Relaxed structures: Cmmm Ta5B6(010) on P-1 HfZrO4(001) [baddeleyite (001)]

5 cells of Ta5B6(010) on 2 of HfZrO4(001), with [20-1] along [1-10]; the film is strained by +3.2% and +0.0% in the plane and −0.5% along its normal. The learned potential PET-MAD placed the film on the substrate, for up to three pairs of terminations. DFT then relaxed up to 6 Å on each side of the interface, with the rest of the substrate held and the rest of the film rigid, and the same atoms of each slab alone.

The interface (60 B, 16 Hf, 64 O, 50 Ta and 16 Zr atoms), relaxed in r2SCAN+rVV10:
206
Lattice="-5.1058 5.1936 0 -5.1307 -5.1936 0 0 0 56" pbc="T T F"
O -7.01 -1.061 6.657
O -1.892 -1.061 6.657
O -4.662 -3.581 6.978
O -4.649 1.612 6.978
Hf -3.125 -2.327 7.581
Hf -3.113 2.866 7.581
Zr -5.858 0.219 7.786
Zr -0.74 0.219 7.786
O -4.362 -1.016 8.322
O -4.349 4.178 8.322
O -7.433 1.336 8.717
O -2.315 1.336 8.717
O -7.093 -1.351 9.24
O -1.974 -1.351 9.24
O -5.138 -4.221 9.757
O -5.126 0.973 9.757
Zr -8.574 -0.189 10.151
Zr -3.456 -0.189 10.151
Hf -6.318 -2.779 10.533
Hf -6.305 2.415 10.533
O -4.654 -1.647 10.898
O -4.642 3.546 10.898
O -7.881 1.329 11.484
O -2.763 1.329 11.484
O -7.433 -1.22 11.801
O -2.314 -1.22 11.801
O -5.581 -3.424 12.472
O -5.569 1.769 12.472
Hf -3.854 -2.354 12.749
Hf -3.841 2.839 12.749
Zr -6.75 0.25 13.177
Zr -1.632 0.25 13.177
O -5.022 -0.838 13.452
O -5.01 4.355 13.452
O -8.329 1.379 14.164
O -3.211 1.379 14.164
O -7.831 -1.323 14.38
O -2.713 -1.323 14.38
O -6.02 0.894 15.093
O -0.902 0.894 15.093
Zr -9.411 -0.194 15.368
Zr -4.292 -0.194 15.368
Hf -7.201 -2.783 15.796
Hf -7.189 2.41 15.796
O -5.474 -1.713 16.073
O -5.461 3.48 16.073
O -8.753 1.296 16.776
O -3.635 1.296 16.776
O -8.27 -1.251 16.992
O -3.152 -1.251 16.992
O -6.444 -3.435 17.696
O -6.431 1.758 17.696
Hf -4.716 -2.366 17.973
Hf -4.704 2.828 17.973
Zr -7.612 0.239 18.401
Zr -2.494 0.239 18.401
O -5.885 -0.85 18.676
O -5.872 4.344 18.676
O -4.086 -3.826 19.388
O -4.074 1.368 19.388
O -8.694 -1.334 19.604
O -3.575 -1.334 19.604
O -6.883 0.883 20.317
O -1.764 0.883 20.317
Zr -5.155 -0.206 20.592
Zr -5.142 4.988 20.592
Hf -2.945 -2.794 21.02
Hf -2.933 2.399 21.02
O -6.336 -1.725 21.297
O -6.324 3.469 21.297
O -4.462 -3.921 21.921
O -4.497 1.279 21.992
O -3.996 3.923 22.226
O -4.019 -1.282 22.284
O -2.14 1.625 22.889
O -7.241 1.686 22.878
Hf -5.591 -2.422 23.188
Hf -5.592 2.843 23.219
Zr -8.417 0.199 23.606
Zr -3.388 0.21 23.703
O -6.772 -1.037 24.071
O -4.959 -3.961 24.336
O -1.866 -1.21 24.314
O -4.93 1.385 24.546
O -4.395 3.982 24.808
O -4.404 -1.29 25.062
O -2.645 0.907 25.574
O -7.493 0.976 25.55
Zr -0.749 0.279 25.959
Hf -2.905 -2.386 26.097
Zr -6.137 -0.557 26.078
Hf -4.071 2.462 26.127
O -4.7 -3.312 26.65
O -7.453 -1.951 26.615
O -5.994 3.503 26.688
O -5.153 1.009 27.299
B -8.794 -0.221 28.538
B -1.626 0.785 28.462
B -4.649 1.808 28.456
Ta -4.72 -3.367 28.592
B -2.691 -2.332 28.551
B -5.688 -1.28 28.598
Ta -7.684 -2.298 28.783
Ta -5.705 3.943 28.798
Ta -3.666 -0.288 28.984
Ta -6.788 0.821 29.011
Ta -2.668 -2.333 30.82
Ta -5.735 -1.293 30.835
Ta -8.791 -0.277 30.816
Ta -1.631 0.778 30.803
Ta -4.702 1.803 30.761
B -7.786 -2.346 31.434
B -3.676 -0.251 31.432
B -5.729 3.885 31.427
B -4.704 -3.386 31.522
B -6.753 0.781 31.457
B -6.247 -2.865 32.484
B -2.135 -0.769 32.471
B -5.208 0.271 32.468
B -8.29 1.299 32.487
B -4.18 3.368 32.462
Ta -5.228 -4.938 33.385
Ta -4.191 -1.819 33.384
Ta -7.268 -0.782 33.369
Ta -3.158 1.297 33.37
Ta -6.23 2.338 33.368
B -6.243 -2.856 34.248
B -2.144 -0.779 34.248
B -5.212 0.26 34.248
B -8.28 1.298 34.248
B -4.181 3.376 34.248
B -4.71 -3.376 35.226
B -7.778 -2.338 35.226
B -3.679 -0.26 35.226
B -6.747 0.778 35.226
B -5.716 3.895 35.226
Ta -2.659 -2.337 35.934
Ta -5.728 -1.299 35.934
Ta -8.796 -0.26 35.934
Ta -1.628 0.779 35.934
Ta -4.697 1.817 35.934
Ta -4.71 -3.376 37.732
Ta -7.778 -2.337 37.732
Ta -3.679 -0.26 37.732
Ta -6.747 0.779 37.732
Ta -5.716 3.895 37.732
B -2.659 -2.338 38.443
B -5.728 -1.299 38.443
B -8.796 -0.26 38.443
B -1.628 0.778 38.443
B -4.697 1.817 38.443
B -5.225 -4.934 39.522
B -4.194 -1.818 39.522
B -7.263 -0.779 39.522
B -3.163 1.298 39.522
B -6.231 2.337 39.522
Ta -6.243 -2.857 40.232
Ta -2.144 -0.779 40.232
Ta -5.212 0.259 40.232
Ta -8.281 1.298 40.232
Ta -4.181 3.376 40.232
Ta -5.225 -4.934 42.031
Ta -4.194 -1.818 42.031
Ta -7.262 -0.779 42.031
Ta -3.163 1.298 42.031
Ta -6.231 2.337 42.031
B -6.243 -2.858 42.739
B -2.143 -0.78 42.739
B -5.212 0.259 42.739
B -8.28 1.297 42.739
B -4.181 3.375 42.739
B -4.709 -3.376 43.717
B -7.777 -2.337 43.717
B -3.678 -0.26 43.717
B -6.746 0.779 43.717
B -5.715 3.895 43.717
Ta -2.659 -2.337 44.605
Ta -5.728 -1.298 44.605
Ta -8.796 -0.259 44.605
Ta -1.628 0.779 44.605
Ta -4.696 1.818 44.605
B -4.709 -3.377 45.475
B -7.777 -2.338 45.475
B -3.678 -0.261 45.475
B -6.746 0.778 45.475
B -5.715 3.894 45.475
B -6.243 -2.858 46.497
B -2.143 -0.781 46.497
B -5.211 0.258 46.497
B -8.28 1.296 46.497
B -4.18 3.374 46.497
Ta -5.222 -4.935 47.136
Ta -4.191 -1.819 47.136
Ta -7.26 -0.781 47.136
Ta -3.16 1.297 47.136
Ta -6.228 2.336 47.136
Ta -6.241 -2.86 49.033
Ta -2.141 -0.782 49.033
Ta -5.21 0.256 49.033
Ta -8.278 1.295 49.033
Ta -4.179 3.373 49.033
B -5.222 -4.938 49.398
B -4.191 -1.821 49.398
B -7.26 -0.783 49.398
B -3.16 1.295 49.398
B -6.228 2.334 49.398

The strained slab of Cmmm Ta5B6(010) alone (60 B and 50 Ta atoms), relaxed in r2SCAN+rVV10:
110
Lattice="-5.1058 5.1936 0 -5.1307 -5.1936 0 0 0 34.56" pbc="T T F"
B -2.644 -2.348 6.806
B -5.713 -1.309 6.806
B -8.781 -0.271 6.806
B -1.613 0.768 6.806
B -4.682 1.807 6.806
Ta -4.694 -3.387 7.204
Ta -7.763 -2.348 7.204
Ta -3.663 -0.271 7.204
Ta -6.731 0.768 7.204
Ta -5.7 3.884 7.204
Ta -2.644 -2.348 9.114
Ta -5.713 -1.309 9.114
Ta -8.781 -0.27 9.114
Ta -1.613 0.768 9.114
Ta -4.682 1.807 9.114
B -4.694 -3.387 9.734
B -7.763 -2.348 9.734
B -3.663 -0.271 9.734
B -6.731 0.768 9.734
B -5.7 3.884 9.734
B -6.229 -2.867 10.771
B -2.129 -0.79 10.771
B -5.197 0.249 10.771
B -8.266 1.288 10.771
B -4.166 3.365 10.771
Ta -5.21 -4.945 11.666
Ta -4.179 -1.828 11.666
Ta -7.247 -0.79 11.666
Ta -3.148 1.288 11.666
Ta -6.216 2.326 11.666
B -6.228 -2.867 12.541
B -2.129 -0.789 12.541
B -5.197 0.249 12.541
B -8.266 1.288 12.541
B -4.166 3.365 12.541
B -4.695 -3.387 13.518
B -7.763 -2.348 13.518
B -3.664 -0.271 13.518
B -6.732 0.768 13.518
B -5.701 3.884 13.518
Ta -2.644 -2.348 14.226
Ta -5.713 -1.309 14.226
Ta -8.781 -0.27 14.226
Ta -1.613 0.768 14.226
Ta -4.682 1.807 14.226
Ta -4.695 -3.386 16.025
Ta -7.763 -2.348 16.025
Ta -3.664 -0.27 16.025
Ta -6.732 0.768 16.025
Ta -5.701 3.885 16.025
B -2.645 -2.348 16.736
B -5.713 -1.31 16.736
B -8.781 -0.271 16.736
B -1.613 0.768 16.736
B -4.682 1.807 16.736
B -5.21 -4.944 17.815
B -4.179 -1.828 17.815
B -7.248 -0.789 17.815
B -3.148 1.288 17.815
B -6.217 2.327 17.815
Ta -6.229 -2.867 18.525
Ta -2.129 -0.79 18.525
Ta -5.197 0.249 18.525
Ta -8.266 1.288 18.525
Ta -4.166 3.365 18.525
Ta -5.21 -4.944 20.323
Ta -4.179 -1.828 20.323
Ta -7.247 -0.79 20.323
Ta -3.148 1.288 20.323
Ta -6.216 2.326 20.323
B -6.228 -2.868 21.032
B -2.129 -0.791 21.032
B -5.197 0.248 21.032
B -8.266 1.287 21.032
B -4.166 3.364 21.032
B -4.694 -3.386 22.01
B -7.763 -2.348 22.01
B -3.663 -0.27 22.01
B -6.731 0.768 22.01
B -5.7 3.885 22.01
Ta -2.644 -2.347 22.898
Ta -5.713 -1.308 22.898
Ta -8.781 -0.27 22.898
Ta -1.613 0.769 22.898
Ta -4.682 1.808 22.898
B -4.694 -3.387 23.768
B -7.763 -2.349 23.768
B -3.663 -0.271 23.768
B -6.731 0.768 23.768
B -5.7 3.884 23.768
B -6.228 -2.869 24.79
B -2.128 -0.791 24.79
B -5.197 0.247 24.79
B -8.265 1.286 24.79
B -4.165 3.364 24.79
Ta -5.207 -4.946 25.429
Ta -4.176 -1.83 25.429
Ta -7.245 -0.791 25.429
Ta -3.145 1.286 25.429
Ta -6.213 2.325 25.429
Ta -6.226 -2.87 27.326
Ta -2.127 -0.793 27.326
Ta -5.195 0.246 27.326
Ta -8.263 1.285 27.326
Ta -4.164 3.362 27.326
B -5.208 -4.948 27.691
B -4.176 -1.832 27.691
B -7.245 -0.793 27.691
B -3.145 1.284 27.691
B -6.214 2.323 27.691

The interface (60 B, 16 Hf, 64 O, 50 Ta and 16 Zr atoms), relaxed in r2SCAN+rVV10:
206
Lattice="-5.1058 5.1936 0 -5.1307 -5.1936 0 0 0 56" pbc="T T F"
O -7.438 -1.474 6.635
O -2.32 -1.474 6.635
O -5.143 -4.119 6.978
O -5.13 1.075 6.978
Zr -8.68 -0.184 7.531
Zr -3.561 -0.184 7.531
Hf -6.309 -2.714 7.813
Hf -6.297 2.479 7.813
O -4.774 -1.516 8.294
O -4.761 3.677 8.294
O -7.875 1.356 8.701
O -2.757 1.356 8.701
O -7.499 -1.195 9.206
O -2.381 -1.195 9.206
O -5.559 -3.468 9.742
O -5.547 1.725 9.742
Hf -3.865 -2.338 10.117
Hf -3.852 2.856 10.117
Zr -6.73 0.26 10.498
Zr -1.612 0.26 10.498
O -5.064 -0.885 10.862
O -5.051 4.308 10.862
O -8.319 1.36 11.458
O -3.2 1.36 11.458
O -7.856 -1.332 11.767
O -2.737 -1.332 11.767
O -6.02 0.894 12.453
O -0.902 0.894 12.453
Zr -9.411 -0.194 12.729
Zr -4.292 -0.194 12.729
Hf -7.201 -2.783 13.156
Hf -7.189 2.41 13.156
O -5.474 -1.713 13.434
O -5.461 3.48 13.434
O -8.753 1.296 14.137
O -3.635 1.296 14.137
O -8.27 -1.251 14.353
O -3.152 -1.251 14.353
O -6.444 -3.435 15.057
O -6.431 1.758 15.057
Hf -4.716 -2.366 15.334
Hf -4.704 2.828 15.334
Zr -7.612 0.239 15.762
Zr -2.494 0.239 15.762
O -5.885 -0.85 16.037
O -5.872 4.344 16.037
O -4.086 -3.826 16.749
O -4.074 1.368 16.749
O -8.694 -1.334 16.965
O -3.575 -1.334 16.965
O -6.883 0.883 17.677
O -1.764 0.883 17.677
Zr -5.155 -0.206 17.952
Zr -5.142 4.988 17.952
Hf -2.945 -2.794 18.38
Hf -2.933 2.399 18.38
O -6.336 -1.725 18.657
O -6.324 3.469 18.657
O -4.51 -3.909 19.361
O -4.497 1.284 19.361
O -4.014 -1.262 19.577
O -4.002 3.932 19.577
O -7.294 1.747 20.281
O -2.175 1.747 20.281
Hf -5.579 -2.377 20.558
Hf -5.566 2.817 20.558
Zr -8.475 0.228 20.986
Zr -3.357 0.228 20.986
O -6.747 -0.861 21.261
O -1.629 -0.861 21.261
O -4.915 1.354 21.934
O -4.941 -3.849 21.951
O -4.424 3.864 22.167
O -4.446 -1.344 22.283
O -2.578 0.934 22.815
O -7.677 1.034 22.87
Zr -6.015 -0.171 23.22
Zr -0.912 -0.206 23.191
Hf -3.787 2.404 23.549
Hf -3.825 -2.805 23.682
O -7.299 -1.549 23.999
O -2.372 -1.449 24.347
O -5.328 1.352 24.446
O -5.313 -3.938 24.472
O -4.938 3.853 24.693
O -4.945 -1.196 25.031
O -2.793 1.499 25.306
O -7.955 1.447 25.613
Hf -6.264 2.54 25.844
Hf -6.691 -2.177 25.924
Zr -3.41 -0.159 26.126
Zr -9.57 0.217 26.216
O -8.483 -1.522 26.631
O -1.404 -0.678 26.593
O -5.3 -3.203 26.82
O -5.063 1.287 27.1
B -5.447 2.173 28.286
B -3.429 -1.86 28.495
B -6.458 -0.842 28.535
B -2.417 1.242 28.519
B -9.544 0.167 28.626
Ta -3.311 3.361 28.619
Ta -1.359 -0.879 28.712
Ta -5.485 -2.936 28.799
Ta -4.428 0.183 28.984
Ta -7.548 1.195 29.018
Ta -5.444 2.229 30.732
Ta -3.394 -1.913 30.809
Ta -6.464 -0.88 30.839
Ta -9.534 0.172 30.829
Ta -2.361 1.199 30.813
B -4.412 0.16 31.44
B -5.437 -2.954 31.459
B -1.361 -0.879 31.455
B -7.479 1.203 31.458
B -3.399 3.278 31.495
B -3.918 -3.465 32.486
B -6.986 -2.433 32.482
B -2.879 -0.356 32.474
B -5.941 0.696 32.458
B -4.931 3.778 32.463
Ta -4.932 -1.391 33.379
Ta -8.006 -0.358 33.38
Ta -0.839 0.679 33.38
Ta -3.906 1.725 33.367
Ta -6.963 2.76 33.37
B -3.914 -3.471 34.248
B -6.982 -2.433 34.248
B -2.883 -0.355 34.248
B -5.951 0.684 34.248
B -4.92 3.8 34.248
B -5.449 -2.953 35.226
B -1.349 -0.875 35.226
B -4.418 0.164 35.226
B -7.486 1.202 35.226
B -3.387 3.28 35.226
Ta -3.398 -1.913 35.934
Ta -6.467 -0.875 35.934
Ta -9.535 0.164 35.934
Ta -2.367 1.203 35.934
Ta -5.436 2.241 35.934
Ta -5.449 -2.952 37.732
Ta -1.349 -0.875 37.732
Ta -4.418 0.164 37.732
Ta -7.486 1.203 37.732
Ta -3.386 3.28 37.732
B -3.398 -1.914 38.443
B -6.467 -0.875 38.443
B -9.535 0.163 38.443
B -2.367 1.202 38.443
B -5.436 2.241 38.443
B -4.933 -1.394 39.522
B -8.002 -0.355 39.522
B -0.834 0.683 39.522
B -3.902 1.722 39.522
B -6.97 2.761 39.522
Ta -3.914 -3.472 40.232
Ta -6.982 -2.433 40.232
Ta -2.883 -0.355 40.232
Ta -5.951 0.683 40.232
Ta -4.92 3.799 40.232
Ta -4.933 -1.394 42.031
Ta -8.001 -0.355 42.031
Ta -0.833 0.683 42.031
Ta -3.902 1.722 42.031
Ta -6.97 2.761 42.031
B -3.914 -3.472 42.739
B -6.982 -2.434 42.739
B -2.883 -0.356 42.739
B -5.951 0.682 42.739
B -4.92 3.799 42.739
B -5.448 -2.952 43.717
B -1.348 -0.875 43.717
B -4.417 0.164 43.717
B -7.485 1.203 43.717
B -3.386 3.28 43.717
Ta -3.398 -1.913 44.605
Ta -6.466 -0.874 44.605
Ta -9.535 0.164 44.605
Ta -2.367 1.203 44.605
Ta -5.435 2.242 44.605
B -5.448 -2.953 45.475
B -1.348 -0.876 45.475
B -4.417 0.163 45.475
B -7.485 1.202 45.475
B -3.386 3.279 45.475
B -3.913 -3.473 46.497
B -6.982 -2.434 46.497
B -2.882 -0.357 46.497
B -5.95 0.682 46.497
B -4.919 3.798 46.497
Ta -4.93 -1.395 47.136
Ta -7.998 -0.357 47.136
Ta -0.831 0.682 47.136
Ta -3.899 1.721 47.136
Ta -6.967 2.759 47.136
Ta -3.912 -3.474 49.033
Ta -6.98 -2.436 49.033
Ta -2.88 -0.358 49.033
Ta -5.949 0.68 49.033
Ta -4.918 3.796 49.033
B -4.93 -1.397 49.398
B -7.999 -0.359 49.398
B -0.831 0.68 49.398
B -3.899 1.719 49.398
B -6.968 2.757 49.398

The interface (60 B, 16 Hf, 64 O, 50 Ta and 16 Zr atoms), relaxed in r2SCAN+rVV10:
206
Lattice="-5.1058 5.1936 0 -5.1307 -5.1936 0 0 0 56" pbc="T T F"
O -7.438 -1.474 6.664
O -2.32 -1.474 6.664
O -5.143 -4.119 7.007
O -5.13 1.075 7.007
Zr -8.68 -0.184 7.561
Zr -3.561 -0.184 7.561
Hf -6.309 -2.714 7.842
Hf -6.297 2.479 7.842
O -4.774 -1.516 8.323
O -4.761 3.677 8.323
O -7.875 1.356 8.73
O -2.757 1.356 8.73
O -7.499 -1.195 9.235
O -2.381 -1.195 9.235
O -5.559 -3.468 9.771
O -5.547 1.725 9.771
Hf -3.865 -2.338 10.146
Hf -3.852 2.856 10.146
Zr -6.73 0.26 10.527
Zr -1.612 0.26 10.527
O -5.064 -0.885 10.891
O -5.051 4.308 10.891
O -8.319 1.36 11.487
O -3.2 1.36 11.487
O -7.856 -1.332 11.796
O -2.737 -1.332 11.796
O -6.02 0.894 12.482
O -0.902 0.894 12.482
Zr -9.411 -0.194 12.758
Zr -4.292 -0.194 12.758
Hf -7.201 -2.783 13.186
Hf -7.189 2.41 13.186
O -5.474 -1.713 13.463
O -5.461 3.48 13.463
O -8.753 1.296 14.166
O -3.635 1.296 14.166
O -8.27 -1.251 14.382
O -3.152 -1.251 14.382
O -6.444 -3.435 15.086
O -6.431 1.758 15.086
Hf -4.716 -2.366 15.363
Hf -4.704 2.828 15.363
Zr -7.612 0.239 15.791
Zr -2.494 0.239 15.791
O -5.885 -0.85 16.066
O -5.872 4.344 16.066
O -4.086 -3.826 16.778
O -4.074 1.368 16.778
O -8.694 -1.334 16.994
O -3.575 -1.334 16.994
O -6.883 0.883 17.706
O -1.764 0.883 17.706
Zr -5.155 -0.206 17.982
Zr -5.142 4.988 17.982
Hf -2.945 -2.794 18.41
Hf -2.933 2.399 18.41
O -6.336 -1.725 18.687
O -6.324 3.469 18.687
O -4.51 -3.909 19.39
O -4.497 1.284 19.39
O -4.014 -1.262 19.606
O -4.002 3.932 19.606
O -7.294 1.747 20.31
O -2.175 1.747 20.31
Hf -5.579 -2.377 20.587
Hf -5.566 2.817 20.587
Zr -8.475 0.228 21.015
Zr -3.357 0.228 21.015
O -6.747 -0.861 21.29
O -1.629 -0.861 21.29
O -4.929 -3.823 21.977
O -4.92 1.364 21.997
O -4.443 -1.316 22.249
O -4.427 3.869 22.265
O -7.71 0.91 22.897
O -2.571 0.933 22.876
Zr -0.906 -0.219 23.21
Zr -6.029 -0.222 23.255
Hf -3.795 -2.794 23.598
Hf -3.785 2.364 23.65
O -2.108 -1.667 23.967
O -7.263 -1.63 24.072
O -5.293 -3.952 24.533
O -5.317 1.249 24.598
O -4.89 -1.35 24.926
O -4.871 3.843 24.967
O -2.927 1.612 25.433
O -8.088 1.652 25.445
Hf -6.336 -2.589 25.859
Hf -6.503 2.808 25.873
Zr -9.123 0.115 26.136
Zr -4.135 0.223 26.268
O -2.519 -0.918 26.609
O -7.476 -1.067 26.755
O -5.806 -4.34 26.95
O -5.938 1.22 27.136
B -7.656 -0.74 28.138
B -0.364 0.092 28.134
B -4.716 -1.952 28.176
B -6.573 2.046 28.204
B -3.454 1.25 28.346
Ta -2.547 -1.012 28.82
Ta -6.583 -2.968 29.125
Ta -5.509 0.15 29.121
Ta -8.628 1.183 29.145
Ta -4.516 3.238 29.118
B -4.537 -1.919 29.91
B -7.606 -0.928 29.868
B -0.48 0.158 29.863
B -6.539 2.173 29.917
B -3.494 1.179 30.006
B -3 -2.432 30.865
B -6.063 -1.418 30.91
B -9.143 -0.398 30.87
B -1.976 0.631 30.9
B -5.028 1.68 30.941
Ta -5.053 -3.503 31.621
Ta -4.006 -0.405 31.643
Ta -7.098 0.654 31.615
Ta -2.982 2.745 31.639
Ta -6.07 3.771 31.586
Ta -2.998 -2.466 33.429
Ta -6.066 -1.427 33.429
Ta -9.135 -0.389 33.429
Ta -1.967 0.65 33.429
Ta -5.035 1.689 33.429
B -5.047 -3.505 34.14
B -4.016 -0.389 34.14
B -7.084 0.649 34.14
B -2.985 2.727 34.14
B -6.053 3.766 34.14
B -6.582 -2.985 35.219
B -2.482 -0.908 35.219
B -5.551 0.131 35.219
B -8.619 1.17 35.219
B -4.519 3.247 35.219
Ta -4.531 -1.947 35.929
Ta -7.6 -0.908 35.929
Ta -0.432 0.131 35.929
Ta -3.5 1.169 35.929
Ta -6.569 2.208 35.929
Ta -6.581 -2.985 37.727
Ta -2.482 -0.908 37.727
Ta -5.55 0.131 37.727
Ta -8.619 1.169 37.727
Ta -4.519 3.247 37.727
B -4.531 -1.948 38.436
B -7.6 -0.909 38.436
B -0.431 0.13 38.436
B -3.5 1.169 38.436
B -6.568 2.207 38.436
B -2.997 -2.466 39.414
B -6.065 -1.427 39.414
B -9.134 -0.389 39.414
B -1.966 0.65 39.414
B -5.034 1.689 39.414
Ta -5.047 -3.504 40.302
Ta -4.016 -0.388 40.302
Ta -7.084 0.651 40.302
Ta -2.984 2.728 40.302
Ta -6.053 3.767 40.302
B -2.997 -2.466 41.19
B -6.065 -1.427 41.19
B -9.134 -0.389 41.19
B -1.966 0.65 41.19
B -5.034 1.689 41.19
B -4.532 -1.947 42.168
B -7.601 -0.908 42.168
B -0.432 0.13 42.168
B -3.501 1.169 42.168
B -6.569 2.208 42.168
Ta -6.581 -2.985 42.876
Ta -2.482 -0.908 42.876
Ta -5.55 0.131 42.876
Ta -8.618 1.169 42.876
Ta -4.519 3.247 42.876
Ta -4.532 -1.949 44.671
Ta -7.601 -0.91 44.671
Ta -0.433 0.128 44.671
Ta -3.501 1.167 44.671
Ta -6.57 2.206 44.671
B -6.582 -2.988 45.364
B -2.482 -0.911 45.364
B -5.55 0.128 45.364
B -8.619 1.166 45.364
B -4.519 3.244 45.364
B -5.047 -3.508 46.477
B -4.016 -0.392 46.477
B -7.084 0.647 46.477
B -2.985 2.724 46.477
B -6.053 3.763 46.477
Ta -2.996 -2.47 47.124
Ta -6.065 -1.431 47.124
Ta -9.133 -0.392 47.124
Ta -1.965 0.646 47.124
Ta -5.034 1.685 47.124
Ta -5.046 -3.509 49.031
Ta -4.015 -0.393 49.031
Ta -7.084 0.645 49.031
Ta -2.984 2.723 49.031
Ta -6.052 3.761 49.031
B -2.996 -2.471 49.395
B -6.065 -1.433 49.395
B -9.133 -0.394 49.395
B -1.965 0.645 49.395
B -5.034 1.683 49.395

The strained slab of Cmmm Ta5B6(010) alone (60 B and 50 Ta atoms), relaxed in r2SCAN+rVV10:
110
Lattice="-5.1058 5.1936 0 -5.1307 -5.1936 0 0 0 34.56" pbc="T T F"
B -4.515 -1.925 6.705
B -7.584 -0.886 6.705
B -0.416 0.153 6.705
B -3.484 1.192 6.705
B -6.553 2.23 6.705
Ta -6.566 -2.963 7.44
Ta -2.466 -0.886 7.44
Ta -5.535 0.153 7.44
Ta -8.603 1.192 7.44
Ta -4.503 3.269 7.44
B -4.516 -1.925 8.396
B -7.584 -0.886 8.396
B -0.416 0.153 8.396
B -3.485 1.192 8.396
B -6.553 2.23 8.396
B -2.981 -2.444 9.356
B -6.05 -1.405 9.356
B -9.118 -0.366 9.356
B -1.95 0.672 9.356
B -5.018 1.711 9.356
Ta -5.031 -3.483 10.076
Ta -4 -0.367 10.076
Ta -7.068 0.672 10.076
Ta -2.969 2.75 10.076
Ta -6.037 3.788 10.076
Ta -2.981 -2.444 11.875
Ta -6.05 -1.405 11.875
Ta -9.118 -0.366 11.875
Ta -1.95 0.672 11.875
Ta -5.018 1.711 11.875
B -5.03 -3.483 12.586
B -3.999 -0.367 12.586
B -7.068 0.672 12.586
B -2.968 2.749 12.586
B -6.036 3.788 12.586
B -6.565 -2.963 13.665
B -2.466 -0.885 13.665
B -5.534 0.153 13.665
B -8.602 1.192 13.665
B -4.503 3.269 13.665
Ta -4.515 -1.924 14.375
Ta -7.583 -0.886 14.375
Ta -0.415 0.153 14.375
Ta -3.484 1.192 14.375
Ta -6.552 2.231 14.375
Ta -6.565 -2.963 16.174
Ta -2.465 -0.886 16.174
Ta -5.534 0.153 16.174
Ta -8.602 1.192 16.174
Ta -4.503 3.269 16.174
B -4.514 -1.925 16.883
B -7.583 -0.886 16.883
B -0.415 0.152 16.883
B -3.483 1.191 16.883
B -6.552 2.23 16.883
B -2.98 -2.444 17.861
B -6.049 -1.405 17.861
B -9.117 -0.366 17.861
B -1.949 0.673 17.861
B -5.018 1.711 17.861
Ta -5.03 -3.482 18.748
Ta -3.999 -0.366 18.748
Ta -7.067 0.673 18.748
Ta -2.968 2.75 18.748
Ta -6.036 3.789 18.748
B -2.98 -2.443 19.637
B -6.049 -1.405 19.637
B -9.117 -0.366 19.637
B -1.949 0.673 19.637
B -5.018 1.711 19.637
B -4.516 -1.925 20.614
B -7.584 -0.886 20.614
B -0.416 0.153 20.614
B -3.484 1.192 20.614
B -6.553 2.23 20.614
Ta -6.564 -2.963 21.322
Ta -2.465 -0.886 21.322
Ta -5.533 0.153 21.322
Ta -8.602 1.192 21.322
Ta -4.502 3.269 21.322
Ta -4.516 -1.926 23.117
Ta -7.584 -0.888 23.117
Ta -0.416 0.151 23.117
Ta -3.485 1.19 23.117
Ta -6.553 2.228 23.117
B -6.565 -2.966 23.81
B -2.465 -0.888 23.81
B -5.534 0.15 23.81
B -8.602 1.189 23.81
B -4.503 3.266 23.81
B -5.03 -3.486 24.924
B -3.999 -0.369 24.924
B -7.068 0.669 24.924
B -2.968 2.747 24.924
B -6.037 3.785 24.924
Ta -2.98 -2.447 25.57
Ta -6.048 -1.409 25.57
Ta -9.117 -0.37 25.57
Ta -1.949 0.669 25.57
Ta -5.017 1.708 25.57
Ta -5.029 -3.487 27.478
Ta -3.998 -0.371 27.478
Ta -7.067 0.668 27.478
Ta -2.967 2.745 27.478
Ta -6.036 3.784 27.478
B -2.98 -2.449 27.841
B -6.048 -1.41 27.841
B -9.117 -0.372 27.841
B -1.949 0.667 27.841
B -5.017 1.706 27.841
